Relaxed surfaces of Eu2HoTaO6 (P21/c)

Miller indices refer to the conventional cell with roughly a = 5.8 Å, b = 5.9 Å, c = 10.1 Å, beta = 125.0°. A slab's termination, or an adsorbate's site, needn't be the most stable one. Unless it was free, the lattice is the bulk crystal's, which may come from another functional.

A (001) slab (8 Eu, 4 Ho, 24 O and 4 Ta atoms, net moment 0.2 μB), relaxed in r2SCAN with the first 15 atoms held:
40
Lattice="5.7437 0 0 0 5.8724 0 0 0 30.3223" pbc="T T F"
Ta 0.051 0 12.244
Ho 2.923 2.936 12.244
O 4.2 4.724 12.628
O 4.694 1.629 12.667
O 0.59 5.707 14.168
Eu 3.005 0.275 14.287
Eu 5.73 3.211 14.292
O 2.402 2.77 14.411
O 4.041 4.565 15.912
O 4.536 1.788 15.951
Ho 0.069 0 16.335
Ta 2.94 2.936 16.335
O 1.345 4.085 16.719
O 1.84 1.307 16.758
O 3.479 3.102 18.259
O 3.992 4.481 7.778
O 4.412 1.704 7.927
Ho 5.706 5.794 8.136
Ta 3.023 2.923 8.332
O 1.671 1.437 8.503
O 1.406 4.167 8.574
Eu 0.172 2.662 10.115
O 3.479 3.084 10.137
Eu 2.801 5.676 10.079
O 5.289 0.108 10.262
O 1.625 1.173 11.816
O 1.168 4.26 11.819
Eu 0.144 2.655 18.393
Eu 2.888 5.597 18.401
O 5.32 0.166 18.494
O 1.727 1.081 20.105
O 1.105 4.184 20.082
Ta 0.043 0.018 20.467
Ho 2.975 2.965 20.469
O 4.115 4.847 20.748
O 4.807 1.721 20.8
O 0.516 5.658 22.349
Eu 2.815 0.342 22.378
Eu 0.206 3.232 22.397
O 2.423 2.663 22.536

A (10-1) slab (8 Eu, 4 Ho, 24 O and 4 Ta atoms), relaxed in r2SCAN:
40
Lattice="5.8724 0 0 0 8.1817 0 0 0 26.6258" pbc="T T F"
O 0.796 4.028 8.085
O 1.117 0.064 8.241
O 3.19 6.333 8.455
Eu 5.673 6.128 8.678
Eu 5.678 2.043 8.884
Ho 2.687 4.155 8.925
O 3.17 1.885 9.045
Ta 2.763 8.119 9.144
O 4.608 7.923 10.093
O 4.677 4.444 10.319
O 1.749 4.475 10.82
O 1.988 7.904 10.833
O 0.256 2.184 11.266
Ta 0.031 4.104 11.826
Ho 0.004 0.041 11.857
Eu 2.74 2.085 11.924
Eu 3.283 6.08 11.861
O 5.789 6.036 12.361
O 4.337 3.667 13
O 4.171 0.46 13.196
O 1.235 3.691 13.429
O 1.401 0.484 13.626
O 2.852 6.297 14.265
Eu 5.677 2.065 14.702
Ta 2.967 0.047 14.8
Ho 2.94 4.11 14.769
Eu 0.347 6.252 14.765
O 3.192 1.966 15.36
O 4.925 4.428 15.792
O 4.685 7.857 15.806
O 1.741 7.889 16.306
O 1.672 4.41 16.533
Ta 5.7 4.214 17.482
O 0.234 2.265 17.581
Eu 2.742 2.108 17.742
Ho 5.623 8.177 17.7
Eu 2.736 6.205 17.948
O 0.254 6 18.17
O 4.054 4.087 18.385
O 3.732 0.123 18.54

A (111) slab (16 Eu, 8 Ho, 48 O and 8 Ta atoms), relaxed in r2SCAN:
80
Lattice="8.2144 0 0 -0.206 11.5749 0 0 0 27.2698" pbc="T T F"
O 0.215 1.538 7.945
O 4.008 0.785 8.337
O 0.169 4.602 8.343
O 7.797 10.2 8.391
Eu 6.347 0.335 8.763
Eu 1.856 0.06 8.933
O 6.236 2.946 9.039
Ho 4.104 2.678 9.244
Ta 0.01 2.913 9.18
O 6.196 8.07 9.313
Ho 4.008 8.651 9.341
Eu 6.43 5.577 9.433
O 1.811 9.023 9.428
Eu 2.024 5.536 9.483
Ta 8.02 8.764 9.547
O 1.956 2.938 9.75
O 0.261 6.922 10.289
O 4.295 4.761 10.42
O 7.853 1.301 10.536
O 4.547 10.344 10.588
O 7.88 4.058 10.987
O 4.378 1.696 11.145
O 3.741 7.452 11.057
O 7.813 9.554 11.221
O 2.044 11.412 11.527
O 2.167 5.302 12.149
Ta 4.115 5.7 12.131
Eu 1.918 8.785 12.08
Ta 3.968 11.553 12.104
Eu 6.384 2.682 12.202
Eu 2.196 2.793 12.204
O 6.032 6.247 12.161
Eu 5.733 8.711 12.191
Ho -0.107 11.569 12.161
Ho -0.012 5.797 12.253
O 6.097 0.033 12.69
O 4.47 4.098 13.197
O 3.699 9.906 13.245
O 0.287 1.777 13.474
O 0.54 7.514 13.605
O 3.607 1.113 13.666
O 3.86 6.849 13.798
O 0.242 10.295 14.026
O 7.891 4.528 14.074
O 6.265 8.593 14.581
Ho 4.159 2.829 15.019
O 6.33 2.379 15.11
Ta 0.032 2.927 15.141
O 1.98 3.324 15.122
Eu 1.951 5.833 15.068
Eu 5.977 5.944 15.07
Ho 4.048 8.633 15.11
Eu 6.423 11.49 15.08
Ta -0.027 8.648 15.167
Eu 2.023 11.416 15.191
O 1.898 8.79 15.744
O 7.983 6.931 16.126
O 4.343 10.647 16.051
O 0.406 1.174 16.214
O 4.48 4.568 16.284
O 4.508 7.326 16.735
O 7.609 9.858 16.683
O 8.066 3.865 16.851
O 3.887 1.705 16.983
O 2.191 5.689 17.522
Ta 4.136 11.438 17.724
Eu 5.932 3.05 17.838
Eu 2.124 3.092 17.788
O 2.13 11.178 17.843
Ho -0.067 11.551 17.93
O 6.166 0.557 17.958
Ho 0.043 5.949 18.028
Ta 4.137 5.714 18.092
O 6.125 5.681 18.231
Eu 2.291 8.567 18.338
Eu 6.014 8.292 18.508
O 3.978 4.025 18.929
O 0.139 7.842 18.934
O 4.359 10.002 18.88
O 3.932 7.09 19.327

A (001) slab (8 Eu, 4 Ho, 24 O and 4 Ta atoms), relaxed in r2SCAN:
40
Lattice="5.7437 0 0 0 5.8724 0 0 0 31.8182" pbc="T T F"
O 5.223 0.133 7.915
Eu 2.932 5.65 7.918
O 1.741 1.083 9.527
O 1.265 4.326 9.498
Ta 0.051 0.039 9.673
Ho 2.89 2.914 9.812
O 4.203 4.68 10.121
O 4.627 1.558 10.326
Eu 2.945 0.208 11.745
Eu 5.722 3.229 11.73
O 0.547 5.677 11.754
O 2.389 2.769 11.94
O 4.537 1.844 13.515
O 3.985 4.59 13.45
Ho 0.04 0.007 13.833
Ta 2.926 2.938 13.873
O 1.822 1.32 14.301
O 1.329 4.09 14.279
O 3.458 3.124 15.786
Eu 0.115 2.67 15.897
Eu 2.842 5.606 15.921
O 5.242 0.188 16.032
O 1.628 1.154 17.539
O 1.135 4.256 17.517
Ta 0.031 0.002 17.945
Ho 2.917 2.944 17.985
O 4.163 4.78 18.303
O 4.716 1.655 18.367
O 0.568 5.705 19.878
Eu 2.979 0.293 20.088
O 2.41 2.741 20.064
Eu 0.012 3.144 20.073
O 4.075 4.495 21.492
O 4.497 1.744 21.696
Ho 0.067 5.851 22.006
Ta 2.906 2.976 22.145
O 1.691 1.39 22.32
O 1.216 4.02 22.29
Eu 0.026 2.715 23.901
O 3.479 3.07 23.903

A (10-1) slab (12 Eu, 6 Ho, 36 O and 6 Ta atoms), relaxed in r2SCAN with the first 26 atoms held:
60
Lattice="5.8724 0 0 0 8.1817 0 0 0 32.3694" pbc="T T F"
O 5.707 6.041 12.407
O 4.243 3.696 12.979
O 4.085 0.414 13.152
O 1.148 3.737 13.474
O 1.307 0.455 13.646
O 2.77 6.291 14.218
Ta 2.936 0.036 14.749
Eu 5.597 2.084 14.675
Ho 2.936 4.127 14.749
Eu 0.275 6.17 14.822
O 3.102 1.963 15.279
O 4.565 7.799 15.851
O 4.724 4.517 16.024
O 1.788 7.84 16.346
O 1.629 4.558 16.518
O 0.166 2.213 17.09
Eu 3.211 6.187 17.547
Ho 0 0.048 17.621
Ta 0 4.139 17.621
Eu 2.661 2.091 17.694
O 5.707 6.065 18.151
O 4.243 3.72 18.723
O 4.085 0.438 18.896
O 1.148 3.761 19.217
O 1.307 0.479 19.39
O 2.77 6.315 19.962
O 0.746 4.037 8.094
O 1.073 0.083 8.24
O 3.133 6.342 8.458
Eu 5.619 6.142 8.662
Eu 5.629 2.057 8.917
Ho 2.635 4.166 8.932
O 3.121 1.9 9.059
Ta 2.716 8.131 9.145
O 4.566 7.93 10.083
O 4.64 4.463 10.318
O 1.694 4.475 10.836
O 1.937 7.917 10.832
O 0.193 2.192 11.309
Ta 5.854 4.126 11.84
Eu 3.24 6.091 11.849
Ho 5.833 0.026 11.867
Eu 2.665 2.095 11.936
Eu 5.601 2.08 20.434
Ta 2.918 0.049 20.529
Ho 2.896 4.149 20.502
Eu 0.304 6.265 20.52
O 3.129 1.983 21.061
O 4.873 4.44 21.537
O 4.631 7.882 21.533
O 1.704 7.893 22.052
O 1.629 4.427 22.286
Ta 5.652 4.225 23.224
O 0.185 2.275 23.31
Ho 5.571 0.009 23.437
Eu 2.692 2.118 23.453
Eu 2.682 6.215 23.708
O 0.196 6.015 23.912
O 4.01 4.093 24.13
O 3.682 0.138 24.275

A (111) slab (24 Eu, 12 Ho, 72 O and 12 Ta atoms), relaxed in r2SCAN with the first 42 atoms held:
120
Lattice="8.2144 0 0 -0.206 11.5749 0 0 0 33.0746" pbc="T T F"
O 0.459 7.479 13.535
O 3.691 1.148 13.735
O 3.825 6.771 13.899
O 7.886 4.523 14.024
O 0.258 10.295 13.984
O 6.244 8.598 14.538
Eu 6.031 5.93 14.915
Eu 1.821 5.852 14.985
O 6.345 2.351 15.053
Ta 0.067 2.861 15.086
Ho 4.174 2.861 15.086
O 2.003 3.371 15.119
Ta -0.036 8.649 15.086
Ho 4.071 8.649 15.086
Eu 6.321 11.445 15.187
Eu 2.112 11.367 15.257
O 1.898 8.699 15.634
O 0.462 1.2 16.148
O 7.884 7.002 16.188
O 4.317 10.526 16.273
O 4.657 4.574 16.437
O 7.683 9.818 16.637
O 8.023 3.867 16.801
O 3.87 1.618 16.927
O 4.457 7.39 16.887
O 2.228 5.694 17.44
Eu 2.015 3.025 17.817
Eu 6.019 2.947 17.888
O 6.202 0.467 18.022
Ho 0.055 5.744 17.988
Ta 4.162 5.744 17.988
O 2.123 11.021 17.955
Ho -0.048 11.531 17.988
Ta 4.059 11.531 17.988
Eu 2.305 8.54 18.089
Eu 6.31 8.463 18.16
O 6.096 5.794 18.537
O 3.868 4.098 19.09
O 4.454 9.87 19.05
O 0.301 7.621 19.176
O 0.641 1.67 19.34
O 3.667 6.914 19.54
O 0.237 1.512 7.936
O 0.187 4.573 8.311
O 7.807 10.151 8.338
O 4.007 0.755 8.364
Eu 6.371 0.322 8.696
O 6.226 2.928 8.93
Eu 1.856 0.049 8.958
Ta -0.001 2.893 9.164
Ho 4.111 2.653 9.253
Eu 6.416 5.552 9.345
O 6.173 8.085 9.365
Ho 3.998 8.656 9.379
Eu 2.035 5.506 9.453
Ta 8.019 8.755 9.538
O 1.815 9.034 9.469
O 1.947 2.925 9.764
O 0.245 6.893 10.213
O 7.801 1.281 10.506
O 4.315 4.746 10.459
O 4.519 10.343 10.64
O 7.786 4.051 10.924
O 3.738 7.467 11.119
O 4.397 1.701 11.171
O 7.827 9.581 11.197
O 2.053 11.459 11.586
O 2.154 5.298 12.136
Ta 4.102 5.714 12.148
Eu 1.901 8.835 12.097
Ta 3.986 11.571 12.145
Ho 0.086 0.021 12.167
Eu 2.285 2.793 12.226
Ho -0.032 5.763 12.17
O 6.016 6.268 12.235
Eu 5.759 8.736 12.155
Eu 6.369 2.691 12.251
O 6.107 0.021 12.738
O 4.473 4.113 13.242
O 3.691 9.929 13.305
O 0.336 1.84 13.399
O 3.997 0.977 19.676
O 0.435 4.464 19.77
O 7.868 10.279 19.832
O 6.44 2.796 20.336
Eu 2.047 0.025 20.848
Eu 6.178 0.127 20.824
O 6.325 8.124 20.84
Ta 0.14 2.821 20.93
Ho 4.246 2.797 20.907
Eu 6.581 5.657 20.919
Ho 4.159 8.629 20.904
Ta 0.024 8.679 20.927
O 1.973 9.095 20.938
Eu 2.226 5.558 20.977
O 2.073 2.933 21.488
O 8.15 1.117 21.904
O 4.514 4.812 21.877
O 0.388 6.926 21.956
O 4.555 10.341 22.15
O 7.821 4.05 22.435
O 4.745 1.537 22.568
O 8.026 9.647 22.615
O 3.882 7.499 22.862
O 2.18 11.468 23.31
Ta 4.321 5.638 23.537
O 2.312 5.359 23.606
Eu 2.091 8.887 23.621
Ho 0.129 5.736 23.696
O 6.168 6.307 23.71
Eu 5.925 8.84 23.73
Ho 0.222 0.164 23.822
Ta 4.128 11.5 23.91
Eu 2.476 2.769 24.117
O 6.115 11.464 24.144
Eu 6.176 2.496 24.378
O 0.326 2.062 24.711
O 4.533 4.241 24.737
O 3.939 9.82 24.763
O 4.096 1.306 25.139

A (10-1) slab with N added as an adsorbate (8 Eu, 4 Ho, 1 N, 24 O and 4 Ta atoms), relaxed in RPBE with the first 28 atoms held:
41
Lattice="5.9692 0 0 0 8.3248 0 0 0 26.8133" pbc="T T F"
O 0.813 4.106 6.83
O 1.152 0.068 6.989
O 3.237 6.455 7.201
Eu 5.734 6.243 7.395
Eu 5.78 2.082 7.637
O 3.251 1.9 7.746
Ho 2.704 4.234 7.694
Ta 2.811 8.267 7.906
O 4.696 8.049 8.868
O 4.782 4.553 9.117
O 1.784 4.543 9.625
O 2.03 8.061 9.62
O 0.248 2.231 10.078
Ta 0.026 4.186 10.639
Ho 5.963 0.04 10.655
Eu 3.33 6.18 10.675
Eu 2.755 2.125 10.807
O 5.882 6.143 11.199
O 4.413 3.737 11.833
O 4.25 0.475 12.037
O 1.265 3.76 12.276
O 1.429 0.498 12.48
O 2.897 6.417 13.114
Eu 5.739 2.111 13.505
Eu 0.346 6.38 13.637
Ta 3.011 0.05 13.674
Ho 2.978 4.195 13.658
O 3.232 2.004 14.236
O 4.955 4.627 14.732
O 4.728 7.971 14.691
O 1.772 8.004 15.157
O 1.654 4.572 15.35
O 5.676 2.204 15.921
Ta 5.826 4.335 16.486
Ho 5.724 0.045 16.67
Eu 3.001 2.22 16.731
Eu 2.799 6.332 16.81
N 0.534 2.507 17.215
O 0.34 6.13 17.153
O 4.105 4.313 17.34
O 3.803 0.097 17.476

A (10-1) slab with N added as an adsorbate (8 Eu, 4 Ho, 1 N, 24 O and 4 Ta atoms), relaxed in RPBE with the first 28 atoms held:
41
Lattice="5.9692 0 0 0 8.3248 0 0 0 26.8133" pbc="T T F"
O 0.813 4.106 6.83
O 1.152 0.068 6.989
O 3.237 6.455 7.201
Eu 5.734 6.243 7.395
Eu 5.78 2.082 7.637
O 3.251 1.9 7.746
Ho 2.704 4.234 7.694
Ta 2.811 8.267 7.906
O 4.696 8.049 8.868
O 4.782 4.553 9.117
O 1.784 4.543 9.625
O 2.03 8.061 9.62
O 0.248 2.231 10.078
Ta 0.026 4.186 10.639
Ho 5.963 0.04 10.655
Eu 3.33 6.18 10.675
Eu 2.755 2.125 10.807
O 5.882 6.143 11.199
O 4.413 3.737 11.833
O 4.25 0.475 12.037
O 1.265 3.76 12.276
O 1.429 0.498 12.48
O 2.897 6.417 13.114
Eu 5.739 2.111 13.505
Eu 0.346 6.38 13.637
Ta 3.011 0.05 13.674
Ho 2.978 4.195 13.658
O 3.232 2.004 14.236
O 4.778 8.044 14.631
O 4.99 4.562 14.664
O 1.795 8.013 15.139
O 1.658 4.489 15.356
Ta 5.724 4.259 16.449
O 0.22 2.268 16.5
Ho 5.555 0.044 16.634
Eu 2.674 2.153 16.633
Eu 2.65 6.226 16.934
N 0.112 6.204 17.089
O 4.015 4.051 17.231
O 3.63 0.171 17.421
O 0.737 5.163 18.011

A (10-1) slab with N added as an adsorbate (8 Eu, 4 Ho, 1 N, 24 O and 4 Ta atoms, net moment 13.6 μB), relaxed in RPBE with the first 28 atoms held:
41
Lattice="5.9692 0 0 0 8.3248 0 0 0 26.8133" pbc="T T F"
O 0.813 4.106 6.83
O 1.152 0.068 6.989
O 3.237 6.455 7.201
Eu 5.734 6.243 7.395
Eu 5.78 2.082 7.637
O 3.251 1.9 7.746
Ho 2.704 4.234 7.694
Ta 2.811 8.267 7.906
O 4.696 8.049 8.868
O 4.782 4.553 9.117
O 1.784 4.543 9.625
O 2.03 8.061 9.62
O 0.248 2.231 10.078
Ta 0.026 4.186 10.639
Ho 5.963 0.04 10.655
Eu 3.33 6.18 10.675
Eu 2.755 2.125 10.807
O 5.882 6.143 11.199
O 4.413 3.737 11.833
O 4.25 0.475 12.037
O 1.265 3.76 12.276
O 1.429 0.498 12.48
O 2.897 6.417 13.114
Eu 5.739 2.111 13.505
Eu 0.346 6.38 13.637
Ta 3.011 0.05 13.674
Ho 2.978 4.195 13.658
O 3.232 2.004 14.236
O 4.795 8.07 14.62
O 4.966 4.605 14.68
O 1.806 8.014 15.154
O 1.605 4.574 15.303
O 0.234 2.234 16.436
Ta 5.781 4.166 16.467
Ho 5.582 0.032 16.599
Eu 2.724 2.096 16.656
Eu 2.677 6.101 16.958
O 0.09 6.251 17.023
O 4.014 4.02 17.201
O 3.694 0.14 17.436
N 0.697 5.163 17.954

A (10-1) slab (8 Eu, 4 Ho, 24 O and 4 Ta atoms), relaxed in RPBE with the first 28 atoms held:
40
Lattice="5.9692 0 0 0 8.3248 0 0 0 26.8133" pbc="T T F"
O 0.813 4.106 6.83
O 1.152 0.068 6.989
O 3.237 6.455 7.201
Eu 5.734 6.243 7.395
Eu 5.78 2.082 7.637
O 3.251 1.9 7.746
Ho 2.704 4.234 7.694
Ta 2.811 8.267 7.906
O 4.696 8.049 8.868
O 4.782 4.553 9.117
O 1.784 4.543 9.625
O 2.03 8.061 9.62
O 0.248 2.231 10.078
Ta 0.026 4.186 10.639
Ho 5.963 0.04 10.655
Eu 3.33 6.18 10.675
Eu 2.755 2.125 10.807
O 5.882 6.143 11.199
O 4.413 3.737 11.833
O 4.25 0.475 12.037
O 1.265 3.76 12.276
O 1.429 0.498 12.48
O 2.897 6.417 13.114
Eu 5.739 2.111 13.505
Eu 0.346 6.38 13.637
Ta 3.011 0.05 13.674
Ho 2.978 4.195 13.658
O 3.232 2.004 14.236
O 5.015 4.5 14.691
O 4.769 8.017 14.688
O 1.798 8.007 15.197
O 1.71 4.514 15.445
Ta 5.794 4.293 16.404
Ho 5.687 0 16.619
O 0.263 2.335 16.563
Eu 2.793 2.151 16.674
Eu 2.746 6.315 16.92
O 0.25 6.105 17.11
O 4.134 4.167 17.321
O 3.796 0.13 17.484

A (11-1) slab (12 Eu, 6 Ho, 36 O and 6 Ta atoms, net moment 0.7 μB), relaxed in r2SCAN with the first 20 atoms held:
60
Lattice="8.183 0 0 0.024 8.216 0 0 0 26.4576" pbc="T T F"
Eu 2.083 1.98 11.837
Eu 2.093 6.189 11.94
O 3.741 0.119 11.969
O 7.806 3.546 11.953
O 0.449 0.127 12.204
O 4.514 3.554 12.188
Eu 6.186 5.7 12.217
Eu 6.172 1.693 12.321
O 6.316 7.703 13.644
O 3.726 5.783 13.785
O 0.435 6.018 13.798
O 2.213 3.365 13.87
Ho 0.048 3.847 14.132
Ta 4.14 3.847 14.132
Ta 0.06 7.955 14.132
Ho 4.152 7.955 14.132
O 6.066 4.33 14.395
O 7.844 1.676 14.466
O 4.553 1.911 14.48
O 1.987 8.207 14.621
Eu 2.092 2.544 7.839
Eu 2.169 6.203 7.756
O 3.598 4.375 7.923
O 7.661 7.756 7.939
Eu 6.161 1.416 8.072
O 4.518 7.724 8.112
O 0.534 4.423 8.152
Eu 6.213 5.917 8.203
O 6.325 3.635 9.446
O 3.659 1.756 9.642
O 0.467 2.018 9.659
O 2.224 7.477 9.782
Ho 4.163 3.948 9.967
Ta 0.04 3.952 9.982
Ho 0.07 8.044 9.975
Ta 4.14 8.04 9.988
O 6.034 0.377 10.289
O 7.807 5.873 10.393
O 4.614 6.115 10.392
O 1.974 4.168 10.561
Eu 2.109 6.063 15.983
O 3.782 4.132 16.147
O 7.874 7.554 16.101
Eu 2.106 1.881 16.175
O 4.526 7.493 16.223
O 0.56 4.132 16.264
Eu 6.191 1.649 16.455
Eu 6.193 5.7 16.512
O 3.979 1.624 17.81
O 0.15 1.844 17.777
O 2.225 7.779 17.847
O 6.304 3.632 17.938
Ta 4.191 7.84 18.022
Ta 0.155 3.824 18.07
Ho 0.054 7.869 18.217
Ho 4.047 3.804 18.279
O 7.999 5.696 18.383
O 6.054 8.191 18.422
O 4.319 5.988 18.496
O 1.894 3.762 18.794

A (010) slab (8 Eu, 4 Ho, 24 O and 4 Ta atoms), relaxed in r2SCAN:
40
Lattice="5.7479 0 0 -0.0342 8.1829 0 0 0 26.8847" pbc="T T F"
O 3.722 0.103 8.095
O 4.018 3.936 8.187
O 0.499 2.246 8.728
Eu 2.954 6.147 8.755
Ho 5.6 0.097 8.984
Eu 2.836 2.012 9.144
O 5.456 6.02 9.105
Ta 5.58 4.011 9.222
O 1.639 4.439 10.087
O 1.727 7.802 10.344
O 4.565 0.353 10.867
O 4.749 3.692 10.863
Eu 0.086 6.211 11.67
O 2.375 1.928 11.764
Ta 2.866 0.01 11.923
Ho 2.807 4.079 11.941
O 3.376 6.252 12.054
Eu 5.702 1.989 12.367
O 1.263 7.832 13.121
O 1.097 4.5 13.279
O 3.988 0.409 13.606
O 4.154 3.741 13.763
Eu 2.811 6.081 14.518
O 0.519 2.16 14.831
Ho 5.664 8.171 14.944
Ta 5.723 4.101 14.962
O 5.232 6.019 15.121
Eu 2.977 2.12 15.214
O 1.674 4.445 16.018
O 1.858 7.784 16.022
O 4.618 3.711 16.54
O 4.53 0.347 16.798
Eu 5.693 6.104 17.741
Ta 2.689 8.102 17.662
O 2.599 1.929 17.78
Ho 2.709 4.188 17.901
Eu 0.097 2.056 18.13
O 3.356 6.337 18.156
O 1.127 8.028 18.698
O 0.831 4.194 18.789

A (010) slab (16 Eu, 8 Ho, 48 O and 8 Ta atoms, net moment 2.1 μB), relaxed in r2SCAN:
80
Lattice="9.9803 0 0 3.3991 9.4254 0 0 0 27.5183" pbc="T T F"
Eu 10.005 3.951 7.88
O 11.073 6.221 7.922
O 8.912 1.907 8.367
O 8.985 8.394 8.396
O 2.23 3.558 8.46
Eu 6.714 1.05 9.026
O 2.164 0.822 9.134
Eu 3.137 5.81 9.077
O 8.72 5.565 9.189
Ta 10.046 7.076 9.251
Ho 9.964 0.364 9.371
O 4.721 3.69 9.473
Ho 6.779 4.629 9.502
O 11.457 8.615 9.538
Ta 3.196 2.406 9.604
Eu 6.894 8.259 9.566
O 4.586 1.111 10.32
O 11.317 6.106 10.618
O 4.114 7.749 10.569
O 7.244 2.965 10.77
O 6.271 5.922 11.083
O 9.116 7.697 11.06
O 9.57 1.16 11.304
O 2.543 2.935 11.253
Eu 11.748 8.176 11.964
O 6.342 8.563 12.059
Eu 5.042 3.517 12.17
Ta 4.997 7.091 12.189
Ho 8.406 9.411 12.228
Ta 8.34 2.368 12.3
O 9.535 3.902 12.348
Ho 11.573 4.731 12.267
O 3.726 5.559 12.397
O 7.059 0.775 12.463
Eu 8.304 6.008 12.601
Eu 1.626 1.139 12.679
O 3.852 8.172 13.4
O 4.255 1.639 13.534
O 7.07 3.362 13.495
O 11.012 6.356 13.689
O 6.022 6.356 13.83
O 9.245 1.639 13.985
O 2.08 3.362 14.024
O 8.842 8.172 14.119
Eu 6.616 1.139 14.84
Eu 3.314 6.008 14.918
O 2.069 0.775 15.055
O 8.716 5.559 15.121
Ta 3.349 2.368 15.218
O 4.545 3.902 15.17
Eu 10.033 3.517 15.348
Ho 6.583 4.731 15.251
Ta 9.988 7.091 15.33
Ho 3.416 9.411 15.29
O 11.332 8.563 15.46
Eu 6.757 8.176 15.555
O 4.579 1.16 16.214
O 7.534 2.935 16.265
O 11.261 5.922 16.435
O 4.125 7.697 16.459
O 2.253 2.965 16.748
O 6.327 6.106 16.9
O 9.104 7.749 16.949
O 9.576 1.111 17.198
Ta 8.186 2.406 17.914
O 9.711 3.69 18.046
Ho 1.788 4.629 18.017
Eu 11.884 8.259 17.953
O 6.467 8.615 17.981
Ho 4.974 0.364 18.148
O 3.73 5.565 18.329
Ta 5.056 7.076 18.267
O 7.154 0.822 18.384
Eu 8.127 5.81 18.441
Eu 1.724 1.05 18.492
O 7.22 3.558 19.058
O 3.995 8.394 19.122
O 3.922 1.907 19.151
Eu 5.014 3.951 19.639
O 6.082 6.221 19.596
